Relaxed structures: Nb2Co

The outermost plane of Co on both faces of a (101) film of Nb2Co was replaced by Mn, Fe or Ni. The film has 15 atoms in its cell. They relaxed, at the in-plane lattice that an earlier step gave it.

A (101) film of Nb2Co, about 10 Å thick, relaxed in PBEsol:
15
Lattice="4.94 0.0002 0 -1.2359 4.7829 0 0 0 21.3454" pbc="T T F"
Nb 1.744 3.726 6.652
Co -0.68 4.25 6.886
Nb 4.277 1.73 7.264
Nb 1.958 1.133 8.415
Co 0.642 3.32 8.734
Nb 3.116 4.032 9.105
Nb 4.332 1.712 10.341
Co 1.862 2.399 10.673
Nb 0.578 4.619 11.004
Nb 3.128 4.022 12.241
Co 3.059 1.449 12.611
Nb 0.612 2.176 12.931
Nb 0.61 4.57 14.082
Co 4.29 0.401 14.459
Nb 3.175 2.618 14.693

A (101) film of Nb2Co, about 10 Å thick, relaxed in r2SCAN:
15
Lattice="4.94 0.0002 0 -1.2359 4.7829 0 0 0 21.3454" pbc="T T F"
Nb 1.705 3.752 6.581
Co -0.713 4.282 6.846
Nb 4.261 1.749 7.191
Nb 1.951 1.141 8.394
Co 0.635 3.32 8.696
Nb 3.106 4.035 9.078
Nb 4.328 1.712 10.34
Co 1.863 2.401 10.673
Nb 0.579 4.616 11.006
Nb 3.134 4.014 12.268
Co 3.06 1.442 12.65
Nb 0.622 2.171 12.951
Nb 0.632 4.559 14.154
Co 4.328 0.377 14.499
Nb 3.211 2.586 14.765

A (101) film of Nb2Co, about 10 Å thick, with Mn for the outermost Co, relaxed in PBEsol:
15
Lattice="4.94 0.0002 0 -1.2359 4.7829 0 0 0 21.0419" pbc="T T F"
Nb 1.907 3.701 6.455
Mn -0.811 4.254 6.684
Nb 4.248 1.772 7.088
Nb 1.919 1.106 8.265
Co 0.678 3.334 8.567
Nb 3.126 4.025 8.954
Nb 4.327 1.716 10.178
Co 1.854 2.389 10.521
Nb 0.583 4.615 10.864
Nb 3.119 4.03 12.088
Co 3.063 1.487 12.475
Nb 0.595 2.131 12.777
Nb 0.657 4.553 13.954
Mn 4.326 0.276 14.358
Nb 3.11 2.768 14.587

A (101) film of Nb2Co, about 10 Å thick, with Mn for the outermost Co, relaxed in r2SCAN:
15
Lattice="4.94 0.0002 0 -1.2359 4.7829 0 0 0 21.0419" pbc="T T F"
Nb 1.847 3.739 6.368
Mn -0.849 4.275 6.655
Nb 4.248 1.803 6.997
Nb 1.912 1.12 8.242
Co 0.677 3.334 8.54
Nb 3.108 4.019 8.902
Nb 4.329 1.709 10.174
Co 1.857 2.393 10.521
Nb 0.576 4.615 10.868
Nb 3.118 4.012 12.14
Co 3.064 1.486 12.502
Nb 0.61 2.128 12.8
Nb 0.687 4.561 14.045
Mn 4.356 0.244 14.387
Nb 3.162 2.72 14.674

A (101) film of Nb2Co, about 10 Å thick, with Fe for the outermost Co, relaxed in PBEsol:
15
Lattice="4.94 0.0002 0 -1.2359 4.7829 0 0 0 21.0419" pbc="T T F"
Nb 1.748 3.754 6.48
Fe -0.735 4.24 6.725
Nb 4.271 1.764 7.079
Nb 1.94 1.131 8.263
Co 0.656 3.328 8.594
Nb 3.118 4.028 8.936
Nb 4.326 1.71 10.183
Co 1.86 2.397 10.521
Nb 0.578 4.612 10.859
Nb 3.124 4.023 12.106
Co 3.063 1.464 12.448
Nb 0.614 2.157 12.779
Nb 0.643 4.573 13.963
Fe 4.294 0.346 14.317
Nb 3.202 2.628 14.562

A (101) film of Nb2Co, about 10 Å thick, with Fe for the outermost Co, relaxed in r2SCAN:
15
Lattice="4.94 0.0002 0 -1.2359 4.7829 0 0 0 21.0419" pbc="T T F"
Nb 1.733 3.777 6.404
Fe -0.785 4.273 6.685
Nb 4.264 1.783 6.998
Nb 1.931 1.134 8.239
Co 0.654 3.328 8.555
Nb 3.106 4.026 8.906
Nb 4.325 1.708 10.18
Co 1.861 2.398 10.521
Nb 0.576 4.611 10.862
Nb 3.125 4.011 12.136
Co 3.063 1.462 12.487
Nb 0.619 2.149 12.803
Nb 0.664 4.571 14.044
Fe 4.338 0.306 14.357
Nb 3.228 2.619 14.638

A (101) film of Nb2Co, about 10 Å thick, with Ni for the outermost Co, relaxed in PBEsol:
15
Lattice="4.94 0.0002 0 -1.2359 4.7829 0 0 0 21.0419" pbc="T T F"
Nb 1.81 3.57 6.544
Ni -0.631 4.282 6.705
Nb 4.278 1.708 7.132
Nb 1.995 1.116 8.275
Co 0.647 3.313 8.575
Nb 3.127 4.034 8.962
Nb 4.349 1.722 10.187
Co 1.874 2.415 10.521
Nb 0.584 4.638 10.855
Nb 3.128 4.034 12.08
Co 3.051 1.452 12.467
Nb 0.586 2.208 12.767
Nb 0.588 4.566 13.91
Ni 4.309 0.457 14.337
Nb 3.008 2.642 14.498

A (101) film of Nb2Co, about 10 Å thick, with Ni for the outermost Co, relaxed in r2SCAN:
15
Lattice="4.94 0.0002 0 -1.2359 4.7829 0 0 0 21.0419" pbc="T T F"
Nb 1.768 3.588 6.467
Ni -0.664 4.295 6.661
Nb 4.262 1.723 7.066
Nb 1.987 1.127 8.247
Co 0.642 3.326 8.54
Nb 3.117 4.041 8.94
Nb 4.35 1.729 10.182
Co 1.877 2.42 10.521
Nb 0.59 4.64 10.86
Nb 3.137 4.026 12.102
Co 3.064 1.451 12.502
Nb 0.599 2.203 12.795
Nb 0.607 4.554 13.976
Ni 4.329 0.429 14.381
Nb 3.036 2.606 14.575
